Relaxed structures: F-43m CuI(110) on Pnnm RuP2(101)

4 cells of CuI(110) on 3 of RuP2(101), with [1-10] along [11-1]; the film is strained by +4.2% and −1.8% in the plane and −1.6% along its normal. The learned potential PET-MAD placed the film on the substrate, for up to three pairs of terminations. DFT then relaxed up to 6 Å on each side of the interface, with the rest of the substrate held and the rest of the film rigid, and the same atoms of each slab alone.

The interface (36 Cu, 36 I, 108 P and 54 Ru atoms), relaxed in r2SCAN+rVV10:
234
Lattice="5.8654 5.8914 0 -11.7309 5.8914 0 0 0 53.76" pbc="T T F"
P -6.91 3.719 7.131
P -1.045 3.719 7.131
P -9.844 5.123 7.126
P -3.979 5.123 7.126
P 1.887 5.123 7.126
P -6.91 9.611 7.131
Ru -3.201 3.01 7.536
Ru 2.664 3.01 7.536
Ru -6.132 5.83 7.534
Ru -0.266 5.83 7.534
Ru 5.599 5.83 7.534
Ru -3.201 8.901 7.536
P 0.466 2.193 7.643
P -8.33 6.647 7.641
P -2.465 6.647 7.641
P 3.4 6.647 7.641
P -5.399 8.085 7.643
P 0.466 8.085 7.643
P -2.476 3.682 9.535
P 3.39 3.682 9.535
P -5.406 5.158 9.535
P 0.46 5.158 9.535
P -2.476 9.573 9.535
P -5.406 11.049 9.535
Ru -4.691 2.941 9.961
Ru 1.174 2.941 9.961
Ru -7.622 5.899 9.96
Ru -1.756 5.899 9.96
Ru 4.109 5.899 9.96
Ru -4.691 8.832 9.961
P -1.023 2.196 10.335
P -9.817 6.642 10.334
P -3.952 6.642 10.334
P 1.914 6.642 10.334
P -6.888 8.088 10.335
P -1.023 8.088 10.335
P -3.914 3.69 12.032
P 1.951 3.69 12.032
P -6.847 5.147 12.032
P -0.981 5.147 12.032
P 4.884 5.147 12.032
P -3.914 9.581 12.032
Ru -0.261 2.946 12.44
Ru -9.059 5.891 12.44
Ru -3.194 5.891 12.44
Ru 2.672 5.891 12.44
Ru -6.126 8.837 12.44
Ru -0.261 8.837 12.44
P 0.46 0.744 12.847
P -2.473 2.201 12.847
P -5.406 6.636 12.847
P 0.46 6.636 12.847
P -8.338 8.093 12.847
P -2.473 8.093 12.847
P -5.337 3.69 14.546
P 0.529 3.69 14.546
P -8.27 5.147 14.546
P -2.404 5.147 14.546
P 3.461 5.147 14.546
P -5.337 9.581 14.546
Ru -1.684 2.946 14.954
Ru -10.482 5.891 14.954
Ru -4.616 5.891 14.954
Ru 1.249 5.891 14.954
Ru -7.549 8.837 14.954
Ru -1.684 8.837 14.954
P -0.963 0.744 15.361
P -3.896 2.201 15.361
P 1.969 2.201 15.361
P -6.829 6.636 15.361
P -0.963 6.636 15.361
P -3.896 8.093 15.361
P -6.76 3.69 17.06
P -0.894 3.69 17.06
P -9.693 5.147 17.06
P -3.827 5.147 17.06
P 2.038 5.147 17.06
P -6.76 9.581 17.06
Ru -3.107 2.946 17.468
Ru 2.759 2.946 17.468
Ru -6.039 5.891 17.468
Ru -0.174 5.891 17.468
Ru 5.692 5.891 17.468
Ru -3.107 8.837 17.468
P 0.547 2.201 17.876
P -8.252 6.636 17.876
P -2.386 6.636 17.876
P 3.479 6.636 17.876
P -5.319 8.093 17.876
P 0.547 8.093 17.876
P -2.317 3.69 19.574
P 3.548 3.69 19.574
P -5.25 5.147 19.574
P 0.615 5.147 19.574
P -2.317 9.581 19.574
P -5.25 11.039 19.574
Ru -4.529 2.946 19.982
Ru 1.336 2.946 19.982
Ru -7.462 5.891 19.982
Ru -1.597 5.891 19.982
Ru 4.269 5.891 19.982
Ru -4.529 8.837 19.982
P -0.876 2.201 20.39
P -9.674 6.636 20.39
P -3.809 6.636 20.39
P 2.057 6.636 20.39
P -6.742 8.093 20.39
P -0.876 8.093 20.39
P -3.74 3.69 22.089
P 2.125 3.69 22.089
P -6.673 5.147 22.089
P -0.807 5.147 22.089
P 5.058 5.147 22.089
P -3.74 9.581 22.089
Ru -0.087 2.946 22.496
Ru -8.885 5.891 22.496
Ru -3.02 5.891 22.496
Ru 2.846 5.891 22.496
Ru -5.952 8.837 22.496
Ru -0.087 8.837 22.496
P 0.634 0.744 22.904
P -2.299 2.201 22.904
P -5.232 6.636 22.904
P 0.634 6.636 22.904
P -8.165 8.093 22.904
P -2.299 8.093 22.904
P -5.16 3.701 24.577
P 0.698 3.681 24.598
P -8.111 5.141 24.61
P -2.236 5.134 24.594
P 3.624 5.135 24.586
P -5.164 9.573 24.625
Ru -1.498 2.949 24.997
Ru -10.295 5.867 25.026
Ru -4.421 5.886 25.009
Ru 1.419 5.879 24.976
Ru -7.38 8.844 25.03
Ru -1.515 8.836 25.021
P -0.791 0.735 25.373
P -3.732 2.189 25.364
P 2.154 2.184 25.423
P -6.677 6.64 25.408
P -0.795 6.638 25.379
P -3.707 8.078 25.446
P -6.649 3.733 27.11
P 2.072 5.101 27.144
P -3.777 5.097 27.186
P -6.683 9.63 27.239
P -0.882 3.711 27.271
P -9.584 5.145 27.281
Ru -0.065 0.062 27.441
Ru -3.056 2.848 27.41
Ru -5.949 5.949 27.404
Ru -0.103 5.926 27.426
Ru 2.85 2.952 27.513
Ru -2.973 8.761 27.611
P 0.689 2.203 27.697
P 3.595 6.644 27.667
P -5.216 8.077 27.812
P 0.67 8.097 27.83
P -2.236 6.555 27.859
P -8.129 6.624 28.042
Cu 1.746 6.583 29.268
Cu -1.08 5.773 29.733
Cu -7.079 5.883 29.851
Cu -4.336 8.348 29.86
I -0.071 1.04 30.138
I 2.721 4.049 30.091
I -1.871 9.043 30.212
I -4.588 5.693 30.452
Cu -0.793 7.256 31.807
I 1.826 7.589 31.922
I -1.087 4.66 32.074
I -5.385 9.264 32.099
Cu -10.749 5.889 32.206
I -8.242 6.383 32.213
Cu -7.945 8.934 32.156
Cu -3.642 4.187 32.312
Cu 2.937 6.658 34.085
I -1.723 8.383 34.106
I -0.321 1.089 34.178
Cu 0.122 3.631 34.212
I 2.65 4.077 34.221
Cu -7.246 5.054 34.192
Cu -4.301 8.08 34.15
I -4.7 5.502 34.28
Cu -3.582 4.382 36.254
I -1.015 4.75 36.254
Cu -10.913 5.854 36.254
I -8.347 6.223 36.254
Cu -0.649 7.327 36.254
I 1.917 7.696 36.254
Cu -7.981 8.8 36.254
I -5.414 9.168 36.254
I -0.282 1.068 38.337
Cu 0.084 3.645 38.337
I 2.651 4.013 38.337
Cu -7.247 5.118 38.337
I -4.681 5.486 38.337
Cu 3.017 6.591 38.337
Cu -4.315 8.064 38.337
I -1.749 8.432 38.337
Cu -3.582 4.382 40.419
I -1.015 4.75 40.419
Cu -10.913 5.854 40.419
I -8.347 6.223 40.419
Cu -0.649 7.327 40.419
I 1.917 7.696 40.419
Cu -7.981 8.8 40.419
I -5.414 9.168 40.419
I -0.35 1.141 42.41
I 2.583 4.086 42.41
I -4.749 5.559 42.41
I -1.816 8.505 42.41
Cu 0.034 3.695 42.679
Cu -7.298 5.168 42.679
Cu 2.967 6.641 42.679
Cu -4.365 8.114 42.679
Cu -3.808 4.612 44.625
I -1.179 4.927 44.553
Cu -11.14 6.085 44.625
I -8.511 6.399 44.553
Cu -0.875 7.558 44.625
I 1.753 7.872 44.553
Cu -8.207 9.03 44.625
I -5.578 9.345 44.553
Cu 0.546 3.208 45.412
Cu -6.785 4.68 45.412
Cu 3.479 6.153 45.412
Cu -3.853 7.626 45.412
I -0.406 1.221 46.712
I 2.527 4.167 46.712
I -4.805 5.64 46.712
I -1.873 8.585 46.712

The strained slab of F-43m CuI(110) alone (36 Cu and 36 I atoms), relaxed in r2SCAN+rVV10:
72
Lattice="5.8654 5.8914 0 -11.7309 5.8914 0 0 0 30.24" pbc="T T F"
I -0.193 1.268 6.779
I 2.74 4.226 6.777
I -4.964 5.308 6.765
I -2.035 8.256 6.768
Cu 0.784 3.243 8.101
Cu -6.934 4.329 8.089
Cu 3.734 6.176 8.132
Cu -4.002 7.269 8.096
Cu -3.569 4.673 8.794
Cu -11.283 5.753 8.798
Cu -0.633 7.621 8.794
Cu -8.358 8.705 8.793
I -3.929 1.989 8.895
I -0.996 4.936 8.903
I -8.607 6.126 8.9
I -5.674 9.068 8.898
Cu 0.094 3.558 10.752
Cu -7.256 5.012 10.755
Cu 3.023 6.507 10.752
Cu -4.322 7.956 10.753
I -0.295 0.998 11.028
I 2.64 3.945 11.028
I -4.703 5.406 11.027
I -1.77 8.353 11.027
Cu -3.529 4.234 13.017
I -0.963 4.602 13.017
Cu -10.861 5.707 13.017
I -8.294 6.075 13.017
Cu -0.596 7.179 13.017
I 1.97 7.548 13.017
Cu -7.928 8.652 13.017
I -5.362 9.021 13.017
I -0.23 0.92 15.1
Cu 0.137 3.497 15.1
I 2.703 3.865 15.1
Cu -7.195 4.97 15.1
I -4.629 5.338 15.1
Cu 3.07 6.443 15.1
Cu -4.262 7.916 15.1
I -1.696 8.284 15.1
Cu -3.529 4.234 17.182
I -0.963 4.602 17.182
Cu -10.861 5.707 17.182
I -8.294 6.075 17.182
Cu -0.596 7.179 17.182
I 1.97 7.548 17.182
Cu -7.928 8.652 17.182
I -5.362 9.021 17.182
I -0.297 0.993 19.173
I 2.635 3.939 19.173
I -4.696 5.411 19.173
I -1.764 8.357 19.173
Cu 0.087 3.547 19.442
Cu -7.245 5.02 19.442
Cu 3.02 6.493 19.442
Cu -4.312 7.966 19.442
I -1.127 4.779 21.316
I -8.458 6.252 21.316
I 1.806 7.724 21.316
I -5.526 9.197 21.316
Cu -3.755 4.464 21.388
Cu -11.087 5.937 21.388
Cu -0.822 7.41 21.388
Cu -8.154 8.883 21.388
Cu 0.599 3.06 22.175
Cu -6.733 4.532 22.175
Cu 3.532 6.005 22.175
Cu -3.8 7.478 22.175
I -0.353 1.073 23.475
I 2.579 4.019 23.475
I -4.753 5.492 23.475
I -1.82 8.438 23.475
